Relaxed structures from a DFT study of these cases:
- the reaction Si(nPr)Cl3 → SiC3H7Cl2* + Cl* (Si(nPr)Cl3 = trichloro(propyl)silane) on amorphous Al2O3 with 7.2 OH per nm²
- the reaction Si(nPr)Cl3 → Si(nPr)Cl2* + Cl* (Si(nPr)Cl3 = trichloro(propyl)silane) on amorphous Al2O3 with 7.2 OH per nm²
- the reaction O-H* + Si(nPr)Cl3 → O-Si(nPr)Cl2* + HCl (Si(nPr)Cl3 = trichloro(propyl)silane) on amorphous Al2O3 with 7.2 OH per nm²
- trichloro(propyl)silane adsorbed on amorphous Al2O3 with 7.2 OH per nm²

They can include metastable forms and reference structures, such as a clean host or a free molecule. Learned potentials proposed many of the starting structures, and made any amorphous part.

A slab (Al36C3Cl3H21O61Si), relaxed in r2SCAN+rVV10 with the first 52 atoms held:
125
Lattice="10.3634 0 0 -0.0736 10.699 0 0 0 32.5" pbc="T T F"
H 0.559 4.656 6
H 9.607 0.713 6.198
H 5.632 10.403 6.731
O 0.467 5.129 6.828
O 9.748 10.666 6.761
H 9.216 6.821 7.071
O 5.081 10.394 7.52
H 5.85 3.325 7.611
H 1.074 0.032 7.696
O 8.667 6.339 7.703
O 9.895 2.857 7.856
O 7.309 9.059 7.923
O 7.394 1.112 8.008
O 5.21 2.731 8.013
O 2.407 3.369 8.13
Al 9.449 4.684 8.081
Al 1.776 5.05 8.104
O 2.843 6.349 8.106
Al 8.641 10.293 8.097
O 1.708 0.529 8.281
Al 1.059 2.227 8.485
Al 5.694 1.061 8.626
O 7.882 4.029 8.639
O 9.609 8.793 8.656
Al 8.473 2.212 8.85
Al 5.698 9.097 8.78
Al 8.071 7.672 8.858
O 3.776 9.044 9.201
Al 3.864 3.176 9.336
O 0.419 4.942 9.326
O 9.387 0.712 9.424
Al 3.141 7.388 9.432
O 4.031 1.361 9.509
O 6.329 7.542 9.528
Al 2.936 10.63 9.5
O 5.972 10.427 9.972
Al 6.879 4.149 10.114
O 0.801 2.328 10.245
O 5.134 4.168 10.174
Al 10.305 8.272 10.16
O 1.593 7.613 10.329
O 9.011 7.104 10.36
O 7.605 2.534 10.503
O 2.728 4.054 10.619
Al 0.226 0.58 10.739
O 4.096 6.629 10.674
Al 0.954 4.024 10.782
O 1.936 10.629 10.955
O 7.274 5.504 11.122
Al 5.875 6.843 11.183
O 9.971 9.604 11.252
Al 4.009 4.947 11.604
Al 5.888 10.123 11.642
Al 8.892 5.935 11.702
O 10.047 4.543 11.947
Al 8.02 1.817 12.086
Al 1.986 7.261 12.082
O 9.745 1.323 12.215
O 6.372 8.45 12.196
O 4.388 10.535 12.495
O 6.886 0.56 12.576
O 2.475 5.645 12.57
O 5.234 5.971 12.623
O 0.262 7.417 12.659
Al 2.553 10.391 12.686
O 4.527 3.559 12.753
Al 10.093 9.119 12.897
O 2.731 8.531 13.055
O 7.652 3.125 13.184
O 2.308 1.423 13.322
O 8.603 5.922 13.512
O 0.879 10.218 13.534
Al 0.402 1.197 13.716
Al 3.497 2.587 13.811
Al 6.021 3.333 13.774
Al 9.654 4.348 13.8
Al 7.063 8.502 13.878
Al 5.347 0.232 14.039
O 8.814 8.613 13.963
O 0.3 2.911 14.33
Al 2.261 5.356 14.319
Al 5.128 6.138 14.329
O 5.074 1.913 14.493
O 0.536 5.498 14.516
Al 9.955 7.028 14.457
H 1.229 3.246 14.655
O 2.644 3.74 14.79
O 6.488 7.142 14.814
O 6.625 9.994 14.785
O 9.417 0.914 14.947
O 6.047 4.708 14.912
O 3.491 6.572 14.872
Al 2.844 8.333 14.926
O 3.891 9.981 14.895
Al 7.64 5.623 15.103
O 0.985 8.024 15.171
O 8.654 4.131 15.353
Al 8.047 10.648 15.664
Al 9.178 2.509 15.875
O 8.857 6.734 15.947
H 3.897 10.035 15.869
H 0.882 8.27 16.1
H 8.571 7.582 16.349
O 7.622 1.559 16.371
O 2.984 8.624 16.687
O 8.462 9.405 16.802
H 5.019 0.882 16.941
H 3.62 3.009 16.876
H 6.997 1.757 17.07
O 10.181 2.505 17.273
H 3.147 7.878 17.264
H 0.133 3.351 17.593
H 8.977 9.636 17.576
Cl 1.567 5.504 17.719
C 4.829 0.795 18.015
C 3.475 2.926 17.959
H 3.935 0.18 18.139
H 2.531 2.384 18.097
Cl 4.835 5.836 18.104
H 5.665 0.257 18.471
H 5.56 2.774 18.509
C 4.641 2.183 18.619
Si 3.227 4.644 18.567
H 4.47 2.097 19.695
Cl 2.988 4.703 20.591

A slab (Al36C3Cl3H21O61Si), relaxed in r2SCAN+rVV10 with the first 52 atoms held:
125
Lattice="10.3634 0 0 -0.0736 10.699 0 0 0 32.5" pbc="T T F"
H 0.559 4.656 6
H 9.607 0.713 6.198
H 5.632 10.403 6.731
O 0.467 5.129 6.828
O 9.748 10.666 6.761
H 9.216 6.821 7.071
O 5.081 10.394 7.52
H 5.85 3.325 7.611
H 1.074 0.032 7.696
O 8.667 6.339 7.703
O 9.895 2.857 7.856
O 7.309 9.059 7.923
O 7.394 1.112 8.008
O 5.21 2.731 8.013
O 2.407 3.369 8.13
Al 9.449 4.684 8.081
Al 1.776 5.05 8.104
O 2.843 6.349 8.106
Al 8.641 10.293 8.097
O 1.708 0.529 8.281
Al 1.059 2.227 8.485
Al 5.694 1.061 8.626
O 7.882 4.029 8.639
O 9.609 8.793 8.656
Al 8.473 2.212 8.85
Al 5.698 9.097 8.78
Al 8.071 7.672 8.858
O 3.776 9.044 9.201
Al 3.864 3.176 9.336
O 0.419 4.942 9.326
O 9.387 0.712 9.424
Al 3.141 7.388 9.432
O 4.031 1.361 9.509
O 6.329 7.542 9.528
Al 2.936 10.63 9.5
O 5.972 10.427 9.972
Al 6.879 4.149 10.114
O 0.801 2.328 10.245
O 5.134 4.168 10.174
Al 10.305 8.272 10.16
O 1.593 7.613 10.329
O 9.011 7.104 10.36
O 7.605 2.534 10.503
O 2.728 4.054 10.619
Al 0.226 0.58 10.739
O 4.096 6.629 10.674
Al 0.954 4.024 10.782
O 1.936 10.629 10.955
O 7.274 5.504 11.122
Al 5.875 6.843 11.183
O 9.971 9.604 11.252
Al 4.009 4.947 11.604
Al 8.887 5.934 11.707
Al 5.926 10.134 11.66
O 10.075 4.566 11.972
Al 8.053 1.809 12.087
Al 1.971 7.259 12.07
O 9.795 1.35 12.221
O 6.366 8.429 12.189
O 7.048 0.464 12.532
O 2.48 5.655 12.579
O 5.227 5.966 12.614
O 4.416 10.518 12.554
O 0.271 7.447 12.687
Al 2.546 10.408 12.675
O 4.508 3.562 12.784
Al 10.069 9.143 12.89
O 2.748 8.525 13.025
O 7.596 3.095 13.174
O 2.313 1.424 13.319
O 8.626 5.95 13.517
O 0.879 10.214 13.528
Al 0.407 1.202 13.762
Al 3.474 2.595 13.846
Al 5.999 3.295 13.803
Al 9.715 4.398 13.838
Al 7.055 8.514 13.861
O 8.809 8.642 13.98
Al 5.194 0.166 14.171
Al 2.271 5.348 14.313
Al 5.138 6.126 14.308
O 0.32 2.933 14.369
O 5.022 1.874 14.517
Al 9.961 7.087 14.5
O 0.571 5.574 14.568
H 1.234 3.246 14.731
O 2.659 3.764 14.827
O 6.475 7.149 14.8
Al 2.798 8.341 14.844
O 6.53 9.969 14.795
O 9.321 0.964 14.884
O 6.039 4.709 14.917
O 3.492 6.601 14.884
O 3.71 9.947 14.997
Al 7.641 5.635 15.087
O 8.652 4.158 15.318
O 1.011 8.118 15.255
Al 8.038 0.009 15.62
H 3.167 10.461 15.681
H 0.754 8.9 15.785
Al 9.098 2.528 15.872
O 8.835 6.765 15.945
O 7.47 1.621 16.265
H 8.544 7.599 16.367
Cl 1.655 0.27 16.608
H 3.472 7.161 16.786
O 8.429 9.505 16.785
O 3.204 8.09 16.881
H 6.968 1.769 17.069
O 9.928 2.598 17.359
H 9.169 9.724 17.36
H 0.322 2.025 17.5
H 5.308 10.092 17.465
Si 2.967 8.46 18.502
C 5.283 10.069 18.56
H 3.324 0.158 18.694
H 7.127 0.599 18.841
H 5.595 1.517 18.8
H 5.825 9.164 18.849
Cl 0.986 8.365 18.954
C 3.825 9.994 19.038
C 6.073 0.588 19.129
Cl 3.857 6.837 19.404
H 3.787 9.997 20.134
H 6.04 0.586 20.22

A slab (Al36C3Cl3H21O61Si), relaxed in r2SCAN+rVV10 with the first 52 atoms held:
125
Lattice="10.3634 0 0 -0.0736 10.699 0 0 0 32.5" pbc="T T F"
H 0.559 4.656 6
H 9.607 0.713 6.198
H 5.632 10.403 6.731
O 0.467 5.129 6.828
O 9.748 10.666 6.761
H 9.216 6.821 7.071
O 5.081 10.394 7.52
H 5.85 3.325 7.611
H 1.074 0.032 7.696
O 8.667 6.339 7.703
O 9.895 2.857 7.856
O 7.309 9.059 7.923
O 7.394 1.112 8.008
O 5.21 2.731 8.013
O 2.407 3.369 8.13
Al 9.449 4.684 8.081
Al 1.776 5.05 8.104
O 2.843 6.349 8.106
Al 8.641 10.293 8.097
O 1.708 0.529 8.281
Al 1.059 2.227 8.485
Al 5.694 1.061 8.626
O 7.882 4.029 8.639
O 9.609 8.793 8.656
Al 8.473 2.212 8.85
Al 5.698 9.097 8.78
Al 8.071 7.672 8.858
O 3.776 9.044 9.201
Al 3.864 3.176 9.336
O 0.419 4.942 9.326
O 9.387 0.712 9.424
Al 3.141 7.388 9.432
O 4.031 1.361 9.509
O 6.329 7.542 9.528
Al 2.936 10.63 9.5
O 5.972 10.427 9.972
Al 6.879 4.149 10.114
O 0.801 2.328 10.245
O 5.134 4.168 10.174
Al 10.305 8.272 10.16
O 1.593 7.613 10.329
O 9.011 7.104 10.36
O 7.605 2.534 10.503
O 2.728 4.054 10.619
Al 0.226 0.58 10.739
O 4.096 6.629 10.674
Al 0.954 4.024 10.782
O 1.936 10.629 10.955
O 7.274 5.504 11.122
Al 5.875 6.843 11.183
O 9.971 9.604 11.252
Al 4.009 4.947 11.604
Al 8.884 5.933 11.706
Al 5.936 10.135 11.665
O 10.073 4.566 11.971
Al 8.062 1.803 12.078
Al 1.972 7.259 12.068
O 9.807 1.358 12.215
O 6.355 8.422 12.187
O 7.121 0.42 12.501
O 2.475 5.651 12.574
O 5.226 5.959 12.612
O 4.428 10.526 12.576
O 0.278 7.454 12.699
Al 2.547 10.406 12.683
O 4.508 3.558 12.783
Al 10.062 9.148 12.892
O 2.759 8.522 13.019
O 7.591 3.077 13.175
O 2.309 1.422 13.333
O 8.626 5.95 13.515
O 0.877 10.211 13.538
Al 0.399 1.202 13.75
Al 3.473 2.598 13.842
Al 5.999 3.291 13.805
Al 9.713 4.401 13.836
Al 7.048 8.521 13.855
O 8.803 8.642 13.979
Al 5.145 0.159 14.219
Al 2.266 5.341 14.307
Al 5.14 6.121 14.305
O 0.316 2.931 14.362
O 5.016 1.877 14.527
Al 9.967 7.09 14.506
O 0.568 5.569 14.566
H 1.228 3.245 14.727
O 2.653 3.759 14.827
O 6.472 7.152 14.794
Al 2.802 8.326 14.834
O 6.507 9.975 14.789
O 9.328 0.958 14.887
O 6.043 4.707 14.916
O 3.489 6.586 14.874
O 3.614 9.986 14.986
Al 7.642 5.639 15.087
O 8.651 4.158 15.317
O 1.038 8.09 15.28
Al 8.031 0.003 15.616
H 3.083 10.451 15.706
H 0.808 8.863 15.846
Al 9.114 2.529 15.866
O 8.834 6.769 15.945
O 7.494 1.619 16.281
H 8.536 7.608 16.356
Cl 1.558 0.03 16.822
H 3.528 7.145 16.775
O 3.362 8.1 16.849
O 8.428 9.482 16.757
H 6.966 1.785 17.063
O 10 2.623 17.32
H 9.187 9.704 17.305
H 0.312 1.961 17.492
Cl 4.965 10.456 17.928
Si 3.98 8.706 18.284
Cl 5.384 7.291 18.784
H 2.009 9.627 19.267
C 2.725 8.875 19.611
H 2.181 7.923 19.664
H 3.867 10.174 20.905
C 3.295 9.245 20.985
H 3.999 8.475 21.313
H 1.502 10.206 21.73
C 2.193 9.414 22.023
H 1.616 8.493 22.132
H 2.606 9.67 23

A slab (Al36C3Cl3H21O61Si), relaxed in r2SCAN+rVV10 with the first 52 atoms held:
125
Lattice="10.3634 0 0 -0.0736 10.699 0 0 0 32.5" pbc="T T F"
H 0.559 4.656 6
H 9.607 0.713 6.198
H 5.632 10.403 6.731
O 0.467 5.129 6.828
O 9.748 10.666 6.761
H 9.216 6.821 7.071
O 5.081 10.394 7.52
H 5.85 3.325 7.611
H 1.074 0.032 7.696
O 8.667 6.339 7.703
O 9.895 2.857 7.856
O 7.309 9.059 7.923
O 7.394 1.112 8.008
O 5.21 2.731 8.013
O 2.407 3.369 8.13
Al 9.449 4.684 8.081
Al 1.776 5.05 8.104
O 2.843 6.349 8.106
Al 8.641 10.293 8.097
O 1.708 0.529 8.281
Al 1.059 2.227 8.485
Al 5.694 1.061 8.626
O 7.882 4.029 8.639
O 9.609 8.793 8.656
Al 8.473 2.212 8.85
Al 5.698 9.097 8.78
Al 8.071 7.672 8.858
O 3.776 9.044 9.201
Al 3.864 3.176 9.336
O 0.419 4.942 9.326
O 9.387 0.712 9.424
Al 3.141 7.388 9.432
O 4.031 1.361 9.509
O 6.329 7.542 9.528
Al 2.936 10.63 9.5
O 5.972 10.427 9.972
Al 6.879 4.149 10.114
O 0.801 2.328 10.245
O 5.134 4.168 10.174
Al 10.305 8.272 10.16
O 1.593 7.613 10.329
O 9.011 7.104 10.36
O 7.605 2.534 10.503
O 2.728 4.054 10.619
Al 0.226 0.58 10.739
O 4.096 6.629 10.674
Al 0.954 4.024 10.782
O 1.936 10.629 10.955
O 7.274 5.504 11.122
Al 5.875 6.843 11.183
O 9.971 9.604 11.252
Al 4.009 4.947 11.604
Al 5.885 10.123 11.643
Al 8.891 5.934 11.7
O 10.052 4.546 11.949
Al 8.018 1.815 12.086
Al 1.99 7.264 12.085
O 9.744 1.32 12.218
O 6.373 8.451 12.195
O 4.386 10.532 12.507
O 6.888 0.555 12.575
O 2.476 5.645 12.571
O 5.234 5.972 12.617
O 0.269 7.423 12.666
Al 2.549 10.39 12.687
O 4.527 3.558 12.751
Al 10.092 9.123 12.897
O 2.735 8.533 13.065
O 7.647 3.119 13.183
O 2.31 1.418 13.324
O 8.614 5.93 13.51
O 0.876 10.221 13.537
Al 0.398 1.201 13.72
Al 3.499 2.584 13.806
Al 6.02 3.33 13.773
Al 9.67 4.359 13.805
Al 7.066 8.51 13.877
Al 5.343 0.231 14.049
O 8.817 8.62 13.967
O 0.303 2.915 14.328
Al 2.27 5.349 14.32
Al 5.134 6.141 14.321
O 5.072 1.912 14.496
O 0.548 5.507 14.531
Al 9.964 7.036 14.462
H 1.241 3.246 14.651
O 2.639 3.729 14.783
O 6.49 7.148 14.807
O 6.625 9.999 14.788
O 6.057 4.716 14.892
O 3.499 6.562 14.868
Al 2.854 8.321 14.934
O 3.896 9.973 14.924
O 9.421 0.922 14.966
Al 7.642 5.633 15.093
O 0.991 8.037 15.182
O 8.655 4.143 15.343
Al 8.04 10.661 15.673
Al 9.158 2.523 15.873
O 8.858 6.74 15.942
H 3.938 10.011 15.896
H 0.857 8.315 16.097
O 7.603 1.575 16.361
H 8.572 7.583 16.35
H 3.382 1.981 16.676
O 3.028 8.555 16.7
O 8.467 9.413 16.801
H 6.927 1.828 16.994
H 5.293 0.427 17.326
O 10.144 2.564 17.284
H 3.1 7.776 17.253
H 1.903 1.993 17.621
H 0.04 3.429 17.606
H 8.848 9.651 17.647
C 2.997 1.959 17.702
Cl 2.286 5.11 17.854
Cl 5.428 4.094 18.027
H 2.859 10.532 17.975
C 4.947 0.434 18.367
C 3.446 0.684 18.429
Si 3.492 3.559 18.473
H 5.131 10.163 18.795
H 5.515 1.2 18.902
H 3.123 0.721 19.472
Cl 3.345 3.48 20.508

A slab (Al36C3Cl3H21O61Si), relaxed in r2SCAN+rVV10 with the first 52 atoms held:
125
Lattice="10.3634 0 0 -0.0736 10.699 0 0 0 32.5" pbc="T T F"
H 0.559 4.656 6
H 9.607 0.713 6.198
H 5.632 10.403 6.731
O 0.467 5.129 6.828
O 9.748 10.666 6.761
H 9.216 6.821 7.071
O 5.081 10.394 7.52
H 5.85 3.325 7.611
H 1.074 0.032 7.696
O 8.667 6.339 7.703
O 9.895 2.857 7.856
O 7.309 9.059 7.923
O 7.394 1.112 8.008
O 5.21 2.731 8.013
O 2.407 3.369 8.13
Al 9.449 4.684 8.081
Al 1.776 5.05 8.104
O 2.843 6.349 8.106
Al 8.641 10.293 8.097
O 1.708 0.529 8.281
Al 1.059 2.227 8.485
Al 5.694 1.061 8.626
O 7.882 4.029 8.639
O 9.609 8.793 8.656
Al 8.473 2.212 8.85
Al 5.698 9.097 8.78
Al 8.071 7.672 8.858
O 3.776 9.044 9.201
Al 3.864 3.176 9.336
O 0.419 4.942 9.326
O 9.387 0.712 9.424
Al 3.141 7.388 9.432
O 4.031 1.361 9.509
O 6.329 7.542 9.528
Al 2.936 10.63 9.5
O 5.972 10.427 9.972
Al 6.879 4.149 10.114
O 0.801 2.328 10.245
O 5.134 4.168 10.174
Al 10.305 8.272 10.16
O 1.593 7.613 10.329
O 9.011 7.104 10.36
O 7.605 2.534 10.503
O 2.728 4.054 10.619
Al 0.226 0.58 10.739
O 4.096 6.629 10.674
Al 0.954 4.024 10.782
O 1.936 10.629 10.955
O 7.274 5.504 11.122
Al 5.875 6.843 11.183
O 9.971 9.604 11.252
Al 4.009 4.947 11.604
Al 5.879 10.121 11.641
Al 8.893 5.929 11.707
O 10.064 4.552 11.954
Al 8.008 1.816 12.091
Al 1.99 7.274 12.079
O 9.727 1.31 12.204
O 6.367 8.453 12.198
O 4.38 10.547 12.496
O 6.868 0.558 12.584
O 2.478 5.65 12.569
O 5.236 5.974 12.621
O 0.28 7.433 12.669
Al 2.546 10.395 12.684
O 4.502 3.595 12.794
Al 10.098 9.137 12.901
O 2.748 8.53 13.061
O 7.615 3.119 13.179
O 2.298 1.438 13.292
O 8.622 5.926 13.516
O 0.89 10.235 13.527
Al 0.375 1.22 13.718
Al 3.506 2.547 13.774
Al 6.018 3.341 13.803
Al 9.696 4.341 13.829
Al 7.073 8.514 13.879
Al 5.361 0.233 14.035
O 8.822 8.609 13.958
Al 2.255 5.401 14.305
Al 5.148 6.152 14.325
O 0.227 2.887 14.358
O 5.055 1.914 14.495
O 0.552 5.519 14.54
Al 9.955 7.046 14.457
H 1.61 3.335 14.807
O 2.579 3.711 14.78
O 6.502 7.15 14.81
O 6.624 9.995 14.794
O 6.04 4.72 14.927
O 3.504 6.555 14.875
Al 2.857 8.344 14.93
O 3.89 9.995 14.897
O 9.427 0.839 14.95
Al 7.656 5.626 15.11
O 1.001 8.037 15.178
O 8.655 4.153 15.363
Al 8.031 10.665 15.696
Al 9.263 2.51 15.789
H 3.913 10.05 15.871
O 8.863 6.756 15.951
H 0.901 8.257 16.114
O 7.628 1.609 16.315
H 8.565 7.601 16.35
O 3.028 8.6 16.688
O 8.396 9.416 16.847
H 3.82 2.988 16.872
H 5.125 0.823 16.99
H 7.089 1.841 17.071
O 10.198 2.464 17.246
H 3.186 7.845 17.255
H 0.066 3.305 17.641
H 8.967 9.63 17.587
Cl 1.653 5.458 17.699
C 3.574 2.89 17.935
C 4.866 0.724 18.048
H 2.611 2.366 17.981
H 3.954 0.127 18.111
Cl 4.912 5.809 18.129
H 5.664 0.164 18.541
H 5.608 2.672 18.637
Si 3.308 4.601 18.562
C 4.669 2.105 18.665
H 4.414 2.003 19.722
Cl 3.04 4.632 20.582

A slab (Al36C3Cl3H21O61Si), relaxed in r2SCAN+rVV10 with the first 52 atoms held:
125
Lattice="10.3634 0 0 -0.0736 10.699 0 0 0 32.5" pbc="T T F"
H 0.559 4.656 6
H 9.607 0.713 6.198
H 5.632 10.403 6.731
O 0.467 5.129 6.828
O 9.748 10.666 6.761
H 9.216 6.821 7.071
O 5.081 10.394 7.52
H 5.85 3.325 7.611
H 1.074 0.032 7.696
O 8.667 6.339 7.703
O 9.895 2.857 7.856
O 7.309 9.059 7.923
O 7.394 1.112 8.008
O 5.21 2.731 8.013
O 2.407 3.369 8.13
Al 9.449 4.684 8.081
Al 1.776 5.05 8.104
O 2.843 6.349 8.106
Al 8.641 10.293 8.097
O 1.708 0.529 8.281
Al 1.059 2.227 8.485
Al 5.694 1.061 8.626
O 7.882 4.029 8.639
O 9.609 8.793 8.656
Al 8.473 2.212 8.85
Al 5.698 9.097 8.78
Al 8.071 7.672 8.858
O 3.776 9.044 9.201
Al 3.864 3.176 9.336
O 0.419 4.942 9.326
O 9.387 0.712 9.424
Al 3.141 7.388 9.432
O 4.031 1.361 9.509
O 6.329 7.542 9.528
Al 2.936 10.63 9.5
O 5.972 10.427 9.972
Al 6.879 4.149 10.114
O 0.801 2.328 10.245
O 5.134 4.168 10.174
Al 10.305 8.272 10.16
O 1.593 7.613 10.329
O 9.011 7.104 10.36
O 7.605 2.534 10.503
O 2.728 4.054 10.619
Al 0.226 0.58 10.739
O 4.096 6.629 10.674
Al 0.954 4.024 10.782
O 1.936 10.629 10.955
O 7.274 5.504 11.122
Al 5.875 6.843 11.183
O 9.971 9.604 11.252
Al 4.009 4.947 11.604
Al 5.891 10.124 11.644
Al 8.891 5.935 11.7
O 10.051 4.548 11.948
Al 8.02 1.817 12.086
Al 1.987 7.268 12.084
O 9.746 1.325 12.212
O 6.374 8.448 12.19
O 4.391 10.531 12.504
O 6.895 0.556 12.574
O 2.474 5.648 12.567
O 5.231 5.973 12.621
O 0.263 7.419 12.663
Al 2.555 10.393 12.691
O 4.519 3.564 12.761
Al 10.093 9.121 12.898
O 2.734 8.53 13.068
O 7.645 3.127 13.179
O 2.311 1.424 13.327
O 8.608 5.926 13.513
O 0.88 10.221 13.532
Al 0.402 1.201 13.712
Al 3.498 2.588 13.825
Al 6.017 3.331 13.775
Al 9.659 4.353 13.802
Al 7.059 8.5 13.871
O 8.812 8.622 13.969
Al 5.337 0.23 14.054
O 0.302 2.916 14.31
Al 2.266 5.352 14.308
Al 5.125 6.14 14.325
O 5.075 1.914 14.495
O 0.544 5.504 14.531
Al 9.955 7.033 14.462
H 1.221 3.245 14.65
O 2.645 3.743 14.803
O 6.486 7.142 14.809
O 6.615 9.985 14.78
O 9.417 0.915 14.938
O 6.044 4.713 14.905
O 3.487 6.565 14.883
Al 2.842 8.335 14.942
O 3.868 9.997 14.909
Al 7.636 5.623 15.098
O 0.975 8.041 15.178
O 8.65 4.13 15.346
Al 8.051 10.633 15.645
Al 9.142 2.499 15.872
O 8.853 6.729 15.945
H 3.865 10.096 15.878
H 0.803 8.409 16.054
O 7.611 1.529 16.357
H 8.576 7.577 16.353
O 3.013 8.612 16.697
O 8.512 9.386 16.767
H 6.931 1.756 16.995
H 2.865 3.374 17.082
H 1.099 5.377 17.081
O 10.165 2.522 17.254
H 3.019 7.866 17.294
H 0.088 3.38 17.565
H 8.799 9.633 17.647
H 3.529 5.612 17.811
Cl 4.743 0.911 18.109
C 1.389 5.583 18.116
C 2.934 3.574 18.157
Cl 6.149 3.899 18.232
H 1.304 6.661 18.273
C 2.795 5.079 18.426
H 2.118 3.011 18.627
Si 4.486 2.832 18.798
H 0.654 5.108 18.772
H 3.039 5.307 19.468
Cl 4.489 2.76 20.835

A slab (Al36H14O61), relaxed in r2SCAN+rVV10 with the first 52 atoms held:
111
Lattice="10.3634 0 0 -0.0736 10.699 0 0 0 32.5" pbc="T T F"
H 0.559 4.656 6
H 9.607 0.713 6.199
H 5.632 10.403 6.731
O 0.467 5.129 6.829
O 9.748 10.666 6.761
H 9.216 6.821 7.071
O 5.081 10.394 7.52
H 5.85 3.325 7.611
H 1.074 0.032 7.696
O 8.667 6.339 7.703
O 9.895 2.857 7.856
O 7.309 9.059 7.923
O 7.394 1.112 8.008
O 5.21 2.731 8.013
O 2.407 3.369 8.13
Al 9.449 4.684 8.081
Al 1.776 5.05 8.104
O 2.843 6.349 8.106
Al 8.641 10.293 8.097
O 1.708 0.529 8.281
Al 1.059 2.227 8.485
Al 5.694 1.061 8.626
O 7.882 4.029 8.639
O 9.609 8.793 8.656
Al 8.473 2.212 8.85
Al 5.698 9.097 8.78
Al 8.071 7.672 8.858
O 3.776 9.044 9.201
Al 3.864 3.176 9.336
O 0.419 4.942 9.326
O 9.387 0.712 9.424
Al 3.141 7.388 9.432
O 4.031 1.361 9.509
O 6.329 7.542 9.528
Al 2.936 10.63 9.5
O 5.972 10.427 9.972
Al 6.879 4.149 10.114
O 0.801 2.328 10.245
O 5.134 4.168 10.174
Al 10.305 8.272 10.16
O 1.593 7.613 10.329
O 9.011 7.104 10.36
O 7.605 2.534 10.503
O 2.728 4.054 10.619
Al 0.226 0.58 10.739
O 4.096 6.629 10.674
Al 0.954 4.024 10.781
O 1.936 10.629 10.955
O 7.274 5.504 11.122
Al 5.875 6.843 11.183
O 9.971 9.604 11.252
Al 4.009 4.947 11.604
Al 5.879 10.12 11.64
Al 8.893 5.927 11.705
O 10.069 4.555 11.955
Al 8.005 1.817 12.092
Al 1.993 7.277 12.081
O 9.725 1.31 12.205
O 6.368 8.453 12.196
O 4.381 10.548 12.499
O 6.87 0.554 12.583
O 2.482 5.653 12.57
O 5.237 5.973 12.62
O 0.284 7.437 12.671
Al 2.548 10.4 12.684
O 4.49 3.602 12.81
Al 10.101 9.14 12.901
O 2.751 8.533 13.065
O 7.6 3.121 13.171
O 2.304 1.441 13.305
O 8.629 5.93 13.513
O 0.893 10.24 13.522
Al 0.376 1.227 13.717
Al 3.508 2.55 13.802
Al 6.013 3.347 13.807
Al 9.709 4.348 13.833
Al 7.076 8.517 13.875
Al 5.366 0.237 14.034
O 8.824 8.618 13.959
Al 2.262 5.398 14.303
Al 5.149 6.156 14.323
O 0.222 2.889 14.355
O 5.063 1.914 14.501
O 0.563 5.526 14.547
Al 9.959 7.049 14.457
O 2.591 3.718 14.813
O 6.503 7.154 14.805
O 6.627 9.997 14.792
H 1.636 3.346 14.87
O 6.041 4.727 14.933
O 3.505 6.556 14.885
Al 2.857 8.347 14.932
O 3.901 9.991 14.908
O 9.443 0.835 14.964
Al 7.662 5.629 15.104
O 0.999 8.05 15.175
O 8.652 4.152 15.351
Al 8.037 10.664 15.689
Al 9.276 2.525 15.791
O 8.865 6.761 15.941
H 3.932 10.047 15.88
H 0.871 8.307 16.097
O 7.644 1.601 16.325
H 8.565 7.602 16.343
O 3.027 8.604 16.692
O 8.401 9.406 16.832
H 7.008 1.887 16.98
O 10.217 2.635 17.232
H 3.086 7.849 17.277
H 0.169 1.867 17.703
H 8.837 9.601 17.662
